Relaxed point defects in BeS (R3m)

Each is one defect in a periodic cell, named by the atoms that it adds and removes. Nearby atoms may have rearranged, and its site needn't be the most stable one. Unless it was free, the lattice is the bulk crystal's, which may come from another functional.

Li in place of one Be atom (Be44LiS45, charge +1), relaxed in r2SCAN:
90
Lattice="-5.1537 -8.9264 0 5.1537 -8.9264 0 -1.7179 0.9918 14.1332" pbc="T T T"
Be 0.005 -11.827 0.016
Be 3.429 -11.827 0.018
Be 1.717 -8.878 0.003
Be -1.773 -14.787 0.059
Be 1.717 -14.772 0.052
Be 0.056 -5.859 0.058
Be 1.719 -3.311 0.115
S -3.435 -11.874 2.111
S -0.002 -11.873 2.119
S -5.148 -8.897 2.092
S -1.724 -8.894 2.089
S 1.718 -8.893 2.117
S -3.438 -5.913 2.149
S -1.718 -2.947 2.122
S -1.732 -14.838 2.157
S 0.015 -5.909 2.151
Be 0 -15.848 2.828
Be 1.716 -12.864 2.843
Be -3.433 -9.872 2.808
Be 0.004 -9.898 2.82
Be 3.431 -9.899 2.824
Be -1.714 -6.916 2.831
Be -1.699 -12.871 2.854
Be 1.716 -6.924 2.855
Be -0.015 -3.946 2.855
S -3.43 -9.932 4.923
S -0.002 -9.925 4.93
S 3.43 -9.929 4.937
S -1.713 -6.95 4.94
S -0.001 -15.89 4.959
S -1.712 -12.898 4.953
S 1.711 -12.899 4.951
S 1.712 -6.95 4.957
S 0 -3.974 4.951
Be -1.735 -14.879 5.641
Be -5.155 -8.972 5.641
Be -1.709 -8.93 5.641
Be 1.707 -8.931 5.647
Be -3.42 -5.952 5.633
Be -3.434 -11.916 5.652
Be 0 -11.898 5.666
Be -0.002 -5.956 5.669
Be -1.722 -2.989 5.653
S -1.701 -8.942 7.747
S 1.7 -8.942 7.75
S -1.724 -14.915 7.784
S -3.423 -11.962 7.755
S 0 -11.923 7.786
S -5.151 -9.016 7.787
S -3.427 -5.988 7.78
S -0.001 -5.983 7.788
S -1.73 -3.035 7.756
Be -5.151 -7.023 7.949
Be -1.697 -12.928 8.498
Be -3.352 -9.996 8.463
Be 0.001 -9.938 8.495
Be -1.706 -6.992 8.508
Be 1.707 -6.993 8.509
Be -3.454 -4.002 8.497
Be 0.001 -4.003 8.484
Be -1.798 -1.069 8.463
S -3.197 -10.091 10.502
S -1.953 -1.162 10.502
S -1.666 -13.012 10.619
S 0.002 -9.944 10.612
S -1.726 -6.975 10.633
S 1.728 -6.974 10.633
S -3.485 -4.087 10.618
S 0.001 -3.997 10.601
Li -5.151 -9.42 11.092
Be -3.388 -11.971 11.259
Be 0.001 -11.919 11.318
Be -1.687 -8.964 11.303
Be 1.688 -8.964 11.304
S -5.152 -7.15 11.329
Be 0 -5.965 11.316
Be -1.765 -3.043 11.26
Be -1.78 -14.897 11.467
Be -3.374 -5.972 11.469
S -5.155 -8.348 13.099
S -3.432 -11.829 13.399
S 0 -11.835 13.431
S -1.725 -8.872 13.418
S 1.726 -8.872 13.419
S 0.001 -5.898 13.438
S -1.72 -2.899 13.399
S -1.796 -14.713 13.527
S -3.357 -5.786 13.527
Be -1.801 -16.682 14.127
Be -3.354 -7.756 14.127

Li in place of one Be atom (Be44LiS45, charge +2, atomic moments summing to 0.7 μB), loosely relaxed in r2SCAN:
90
Lattice="-5.1537 -8.9264 0 5.1537 -8.9264 0 -1.7179 0.9918 14.1332" pbc="T T T"
Be -0.08 -17.686 0.004
Be 0.011 -11.835 0.023
Be 3.423 -11.834 0.026
Be 1.717 -8.868 0.02
Be -1.641 -8.76 0.004
Be 1.716 -14.784 0.054
Be 0.046 -5.871 0.055
Be 3.388 -5.875 0.057
Be 1.718 -3.315 0.119
S -3.435 -11.874 2.109
S 0 -11.873 2.118
S -5.15 -8.899 2.094
S -1.723 -8.896 2.09
S 1.718 -8.892 2.123
S -3.439 -5.917 2.146
S 0.012 -5.91 2.144
S -1.719 -2.946 2.122
S -1.728 -14.841 2.152
Be 0.002 -15.849 2.83
Be -1.698 -12.87 2.847
Be 1.717 -12.865 2.839
Be -3.433 -9.873 2.806
Be 0.004 -9.897 2.819
Be 3.431 -9.897 2.826
Be -1.714 -6.915 2.827
Be 1.716 -6.919 2.85
Be -0.015 -3.944 2.85
S -1.712 -12.899 4.947
S 1.71 -12.898 4.945
S -3.431 -9.929 4.923
S -0.003 -9.925 4.927
S 3.43 -9.927 4.941
S -1.711 -6.945 4.934
S -0.001 -3.97 4.948
S -0.001 -15.892 4.967
S 1.711 -6.945 4.95
Be -1.739 -14.878 5.633
Be -3.435 -11.916 5.641
Be -5.156 -8.979 5.64
Be -1.712 -8.923 5.624
Be 1.704 -8.925 5.632
Be -3.419 -5.951 5.626
Be -1.726 -2.99 5.645
Be -0.002 -11.901 5.652
Be -0.004 -5.952 5.659
S -1.694 -8.932 7.736
S 1.693 -8.933 7.74
S -1.726 -14.916 7.778
S -3.417 -11.958 7.755
S 0.002 -11.928 7.774
S -5.152 -9.018 7.811
S -3.422 -5.988 7.773
S 0.001 -5.971 7.783
S -1.733 -3.032 7.757
Be -5.149 -7.013 7.934
Be -3.341 -9.986 8.435
Be -1.808 -1.06 8.439
Be -1.691 -12.93 8.486
Be 0.001 -9.943 8.457
Be -1.698 -6.98 8.497
Be 1.704 -6.981 8.499
Be -3.455 -4.003 8.486
Be 0.003 -3.99 8.475
S -3.099 -10.093 10.494
S -2.043 -1.163 10.494
S -1.653 -13.031 10.611
S 0.003 -9.974 10.585
S -1.709 -6.956 10.626
S 1.713 -6.958 10.626
S -3.492 -4.103 10.611
S 0.004 -3.957 10.598
Li -5.15 -9.634 11.184
Be -3.365 -11.989 11.283
Be 0.003 -11.949 11.333
Be -1.666 -8.901 11.345
Be 1.669 -8.905 11.346
S -5.15 -7.25 11.314
Be 0.002 -5.934 11.327
Be -1.784 -3.06 11.282
Be -1.763 -14.931 11.46
Be -3.391 -6.004 11.463
S -5.156 -8.4 13.115
S -3.427 -11.834 13.401
S 0.001 -11.843 13.429
S -1.715 -8.873 13.43
S 1.717 -8.872 13.431
S 0.001 -5.895 13.437
S -1.726 -2.905 13.401
S -1.784 -14.733 13.514
S -3.37 -5.806 13.514

Li in place of one Be atom (Be94LiS95, charge -1), relaxed in r2SCAN:
190
Lattice="-13.7431 -5.951 0 -12.0252 8.9264 0 -6.8716 1.9837 -14.1332" pbc="T T T"
Be -20.615 -3.963 -14.129
Be -22.33 -0.994 -14.129
Be -18.895 -0.993 -14.13
Be -15.466 -0.991 -14.129
Be -27.486 1.984 -14.13
Be -24.054 1.99 -14.129
Be -20.617 1.982 -14.13
Be -17.178 1.985 -14.13
Be -13.744 1.956 -14.123
Be -10.31 1.986 -14.13
Be -29.207 4.959 -14.13
Be -25.771 4.963 -14.129
Be -22.334 4.96 -14.129
Be -18.901 4.955 -14.128
Be -15.487 4.976 -14.122
Be -12 4.975 -14.124
Be -24.045 7.936 -14.129
Be -20.612 7.937 -14.129
Be -17.178 7.94 -14.129
S -13.744 1.829 -12.069
S -15.594 5.037 -12.067
S -11.89 5.037 -12.07
S -22.296 -0.986 -12.015
S -18.881 -0.995 -12.013
S -15.475 -1.024 -12.015
S -27.485 1.979 -12.018
S -24.03 2.015 -12.015
S -20.605 1.985 -12.013
S -17.174 1.987 -12.018
S -10.313 1.988 -12.018
S -6.876 1.999 -12.012
S -29.213 4.948 -12.013
S -25.772 4.952 -12.013
S -22.332 4.96 -12.012
S -18.933 4.962 -12.014
S -24.033 7.902 -12.015
S -20.619 7.943 -12.012
S -17.2 7.964 -12.015
Be -20.602 -1.972 -11.303
Be -17.174 -2 -11.303
Be -25.74 0.99 -11.319
Be -22.327 0.996 -11.307
Be -18.88 0.996 -11.308
Be -15.445 0.969 -11.318
Be -12.042 0.97 -11.319
Be -8.601 1.005 -11.308
Be -27.49 3.952 -11.307
Be -24.046 3.977 -11.304
Be -20.624 3.967 -11.303
Be -17.19 3.993 -11.318
Li -13.742 3.968 -11.317
Be -10.295 3.993 -11.318
Be -25.768 6.938 -11.308
Be -22.326 6.935 -11.303
Be -18.902 6.946 -11.307
Be -15.488 6.942 -11.318
Be -17.194 9.924 -11.304
S -20.613 -1.981 -9.184
S -17.18 -1.985 -9.184
S -13.744 -1.981 -9.185
S -25.768 0.991 -9.185
S -22.335 0.993 -9.185
S -18.897 0.991 -9.186
S -15.46 0.992 -9.184
S -12.029 0.992 -9.184
S -8.59 0.994 -9.186
S -5.157 0.994 -9.184
S -27.489 3.968 -9.185
S -24.052 3.972 -9.184
S -20.618 3.967 -9.184
S -17.179 3.971 -9.184
S -10.308 3.971 -9.184
S -22.33 6.942 -9.183
S -18.897 6.943 -9.184
S -15.464 6.942 -9.184
S -13.744 3.968 -9.048
Be -17.181 -3.968 -8.472
Be -22.343 -0.995 -8.474
Be -18.897 -0.991 -8.472
Be -15.462 -0.98 -8.475
Be -12.025 -0.981 -8.476
Be -24.062 1.981 -8.477
Be -20.617 1.982 -8.476
Be -17.172 1.989 -8.481
Be -10.316 1.989 -8.48
Be -6.874 1.986 -8.472
Be -25.772 4.963 -8.476
Be -22.334 4.96 -8.472
Be -18.889 4.954 -8.476
Be -20.613 7.937 -8.474
Be -17.171 7.93 -8.475
Be -13.744 7.926 -8.481
Be -13.745 2.004 -8.449
Be -15.445 4.95 -8.449
Be -12.044 4.95 -8.449
S -17.18 -3.971 -6.353
S -18.894 -0.991 -6.352
S -15.461 -0.994 -6.352
S -12.025 -0.994 -6.354
S -8.59 -0.989 -6.353
S -24.05 1.985 -6.353
S -20.612 1.984 -6.356
S -17.174 1.986 -6.353
S -10.311 1.986 -6.352
S -6.874 1.986 -6.353
S -25.77 4.958 -6.355
S -22.332 4.958 -6.353
S -18.898 4.959 -6.352
S -8.587 4.96 -6.351
S -17.18 7.936 -6.352
S -13.742 7.929 -6.354
S -13.743 1.97 -6.323
S -15.472 4.965 -6.323
S -12.013 4.965 -6.323
Be -20.614 -1.983 -5.637
Be -17.176 -1.986 -5.641
Be -13.743 -1.984 -5.642
Be -10.308 -1.984 -5.644
Be -22.332 0.993 -5.644
Be -18.89 0.995 -5.644
Be -15.459 0.989 -5.632
Be -12.028 0.989 -5.634
Be -8.593 0.996 -5.637
Be -5.158 0.991 -5.637
Be -27.485 3.959 -5.644
Be -24.05 3.966 -5.644
Be -20.613 3.967 -5.642
Be -17.179 3.97 -5.632
Be -13.742 3.967 -5.635
Be -10.306 3.97 -5.631
Be -18.897 6.942 -5.641
Be -15.462 6.941 -5.633
Be -12.022 6.941 -5.632
S -15.459 -4.961 -3.529
S -17.18 -1.984 -3.526
S -13.746 -1.982 -3.523
S -10.311 -1.985 -3.528
S -22.334 0.997 -3.528
S -18.899 0.997 -3.528
S -15.468 0.989 -3.515
S -12.026 0.987 -3.52
S -8.589 0.993 -3.521
S -5.156 0.993 -3.522
S -24.052 3.969 -3.527
S -20.615 3.969 -3.524
S -17.182 3.968 -3.515
S -13.742 3.966 -3.511
S -10.304 3.965 -3.517
S -6.872 3.967 -3.521
S -18.896 6.943 -3.525
S -15.457 6.946 -3.52
S -12.024 6.945 -3.515
Be -17.177 -3.971 -2.817
Be -13.745 -3.967 -2.818
Be -18.899 -0.986 -2.817
Be -15.466 -0.993 -2.81
Be -12.026 -0.993 -2.812
Be -8.594 -0.993 -2.817
Be -5.15 -0.992 -2.814
Be -24.051 1.986 -2.815
Be -20.617 1.985 -2.815
Be -17.183 1.985 -2.811
Be -13.745 1.98 -2.813
Be -10.31 1.979 -2.812
Be -6.873 1.984 -2.785
Be -22.334 4.959 -2.818
Be -18.898 4.962 -2.81
Be -15.459 4.96 -2.813
Be -12.023 4.958 -2.809
Be -8.588 4.964 -2.814
Be -13.742 7.936 -2.81
S -13.739 -3.966 -0.714
S -10.31 -3.97 -0.714
S -18.895 -0.976 -0.725
S -15.464 -0.992 -0.707
S -12.029 -0.996 -0.708
S -8.601 -1 -0.724
S -5.144 -0.998 -0.722
S -24.052 1.99 -0.712
S -20.616 1.99 -0.711
S -17.181 1.991 -0.71
S -13.749 1.981 -0.71
S -10.32 1.978 -0.72
S -6.872 1.985 -0.689
S -3.422 1.98 -0.724
S -18.897 4.963 -0.707
S -15.456 4.957 -0.709
S -12.024 4.958 -0.705
S -8.59 4.975 -0.722
S -13.739 7.936 -0.707
